Relaxed point defects in MgSe (P42/mnm)

Each is one defect in a periodic cell, named by the atoms that it adds and removes. Nearby atoms may have rearranged, and its site needn't be the most stable one. Unless it was free, the lattice is the bulk crystal's, which may come from another functional.

Mg in place of one Se atom (Mg25Se23, charge -1, atomic moments summing to 0.3 μB), relaxed in r2SCAN:
48
Lattice="7.1648 7.1648 0 -7.1648 7.1648 0 0 0 12.8117" pbc="T T T"
Se -1.275 1.438 0.005
Mg 1.415 7.458 0.023
Mg 0.77 4.217 0.113
Se 2.198 2.474 1.973
Mg 2.679 5.465 1.996
Mg -2.32 9.484 2.046
Se 2.129 9.214 2.059
Mg 4.694 9.515 2.123
Se -2.498 4.921 2.235
Mg 2.117 11.809 2.185
Se -1.95 12.052 2.206
Se -1.361 1.409 4.247
Mg 1.244 1.404 4.167
Mg -1.212 5.909 4.203
Se -1.406 8.503 4.248
Se 1.39 5.806 4.28
Se -5.731 5.956 4.286
Mg 1.207 8.38 4.283
Mg -1.129 13.157 4.342
Se 2.21 2.262 6.4
Mg -2.356 2.385 6.404
Mg -4.749 4.904 6.405
Mg 2.362 4.853 6.413
Se -2.162 4.957 6.392
Mg -2.362 9.511 6.397
Se 2.202 9.46 6.413
Se -2.198 12.112 6.404
Se 1.379 5.788 8.549
Se -5.756 5.909 8.533
Mg 1.223 8.364 8.544
Se -1.388 8.5 8.538
Mg -1.156 13.14 8.489
Se -1.357 1.397 8.555
Mg 1.251 1.358 8.62
Mg -1.22 5.903 8.581
Se -2.501 4.909 10.551
Mg 2.118 11.776 10.638
Se -1.997 12.047 10.623
Mg -2.313 9.464 10.738
Mg 4.712 9.502 10.686
Se 2.222 2.419 10.792
Mg 2.592 5.288 10.832
Se 2.145 9.175 10.78
Mg -1.546 5.769 12.792
Mg 5.869 5.995 12.81
Mg -5.815 8.232 12.795
Se -1.279 8.337 12.804
Se 1.32 12.882 12.808

Mg in place of one Se atom (Mg25Se23, charge -3, atomic moments summing to 0.3 μB), relaxed in r2SCAN:
48
Lattice="7.1648 7.1648 0 -7.1648 7.1648 0 0 0 12.8117" pbc="T T T"
Mg 1.068 2.295 0.084
Se 5.772 8.512 0.056
Mg 1.59 7.537 0.227
Mg -0.046 5.002 0.589
Mg 2.457 4.884 1.821
Mg 2.275 11.911 2.033
Se -2.285 4.956 2.097
Mg -2.189 9.466 2.115
Mg -2.377 2.384 2.179
Se 2.239 9.318 2.195
Se -2.092 12.068 2.195
Se -4.702 9.2 2.256
Mg -1.127 5.869 4.141
Se -1.265 1.342 4.297
Se 1.443 5.627 4.284
Mg 1.362 8.208 4.29
Mg -5.812 8.266 4.278
Se -1.222 8.47 4.324
Se 1.352 12.841 4.293
Mg -1.212 13.065 4.314
Se -2.282 4.919 6.253
Mg -2.308 2.333 6.408
Mg 2.346 4.643 6.418
Mg 2.301 11.837 6.423
Se -2.224 12.022 6.438
Se -4.824 9.192 6.455
Se 2.281 9.24 6.484
Mg -2.243 9.414 6.476
Mg -1.236 5.822 8.365
Se 1.318 5.622 8.506
Se 1.212 12.804 8.522
Se -1.301 1.402 8.554
Mg 5.814 5.961 8.589
Mg -5.882 8.241 8.598
Mg 1.352 8.197 8.68
Se -1.276 8.476 8.696
Se -2.482 4.998 10.412
Se -4.907 9.354 10.603
Mg -2.338 2.421 10.725
Se 4.665 5.201 10.685
Mg -2.424 9.821 10.714
Mg 2.152 11.809 10.736
Se 2.292 9.217 10.8
Mg 1.826 4.964 11.19
Mg -0.818 6.793 11.412
Se -1.131 8.987 12.694
Se -5.829 5.844 12.785
Mg -1.201 13.069 12.803

One interstitial Mg atom (Mg49Se48, charge +2), relaxed in r2SCAN:
97
Lattice="-14.3296 0 0 0 -14.3296 0 -7.1648 -7.1648 12.8117" pbc="T T T"
Mg -5.898 -13.153 0.012
Se -8.645 -13.129 0.045
Se -1.521 -12.948 0.007
Se -5.643 -1.38 0.008
Se -12.849 -1.199 0.045
Mg -1.267 -1.175 0.012
Mg -10.747 -14.329 1.052
Se -11.947 -12.234 2.076
Se -5.068 -12.054 2.139
Mg -11.925 -9.486 2.108
Mg -4.861 -9.451 2.141
Se -2.279 -9.385 2.136
Se -9.37 -9.223 2.116
Se -12.125 -5.105 2.115
Se -4.886 -4.944 2.136
Mg -2.303 -4.877 2.139
Mg -9.569 -4.842 2.108
Se -2.097 -2.274 2.14
Se -9.548 -2.094 2.076
Mg -2.47 -11.947 2.176
Mg -9.224 -11.731 2.183
Mg -12.27 -2.597 2.184
Mg -4.695 -2.381 2.177
Se -5.819 -15.698 4.232
Se -15.675 -12.96 4.231
Se -13.001 -8.628 4.237
Se -8.492 -5.7 4.236
Se -12.962 -15.692 4.265
Mg -8.396 -15.557 4.281
Mg -15.56 -15.548 4.299
Mg -13.098 -13.102 4.281
Mg -5.935 -13.11 4.299
Se -8.533 -12.967 4.265
Se -5.822 -8.488 4.293
Mg -15.595 -8.425 4.271
Mg -8.39 -8.292 4.312
Mg -13.104 -6.036 4.312
Mg -5.899 -5.902 4.271
Se -15.672 -5.84 4.293
Mg -11.981 -16.706 6.41
Mg -4.832 -16.669 6.399
Se -16.574 -16.551 6.402
Se -9.397 -16.545 6.39
Se -12.097 -12.113 6.39
Se -4.92 -12.106 6.402
Mg -16.662 -11.988 6.398
Mg -9.514 -11.952 6.409
Mg -11.99 -9.524 6.405
Mg -4.806 -9.518 6.405
Se -16.548 -9.405 6.417
Se -9.406 -9.363 6.39
Se -12.087 -4.966 6.39
Se -4.946 -4.923 6.417
Mg -16.688 -4.811 6.404
Mg -9.503 -4.804 6.405
Se -12.99 -15.698 8.516
Se -5.81 -15.674 8.535
Mg -15.573 -15.572 8.533
Mg -8.399 -15.548 8.526
Mg -13.095 -13.109 8.526
Mg -5.922 -13.085 8.533
Se -15.684 -12.983 8.534
Se -8.505 -12.96 8.516
Se -12.95 -8.512 8.545
Se -5.799 -8.521 8.543
Mg -15.539 -8.392 8.521
Mg -8.389 -8.401 8.526
Mg -13.106 -5.927 8.526
Mg -5.955 -5.936 8.521
Se -15.695 -5.808 8.543
Se -8.544 -5.816 8.545
Mg -9.617 -19.132 10.622
Mg -19.134 -16.686 10.637
Se -9.429 -16.563 10.637
Se -12.066 -12.095 10.637
Mg -16.69 -11.972 10.636
Mg -11.878 -9.526 10.623
Se -19.269 -19.286 10.665
Se -12.209 -19.243 10.692
Mg -16.679 -19.139 10.654
Se -16.547 -16.562 10.697
Mg -12.014 -16.648 10.665
Se -19.278 -12.095 10.697
Mg -9.48 -12.009 10.664
Mg -19.144 -9.518 10.655
Se -16.555 -9.373 10.665
Se -9.286 -9.414 10.692
Mg -20.509 -19.97 12.746
Mg -15.315 -8.688 12.746
Se -20.191 -15.817 12.795
Se -12.974 -15.634 12.8
Mg -8.464 -15.606 12.791
Mg -15.537 -15.44 12.756
Mg -20.287 -13.218 12.755
Mg -13.031 -13.053 12.791
Se -8.52 -13.024 12.799
Se -15.632 -12.841 12.795
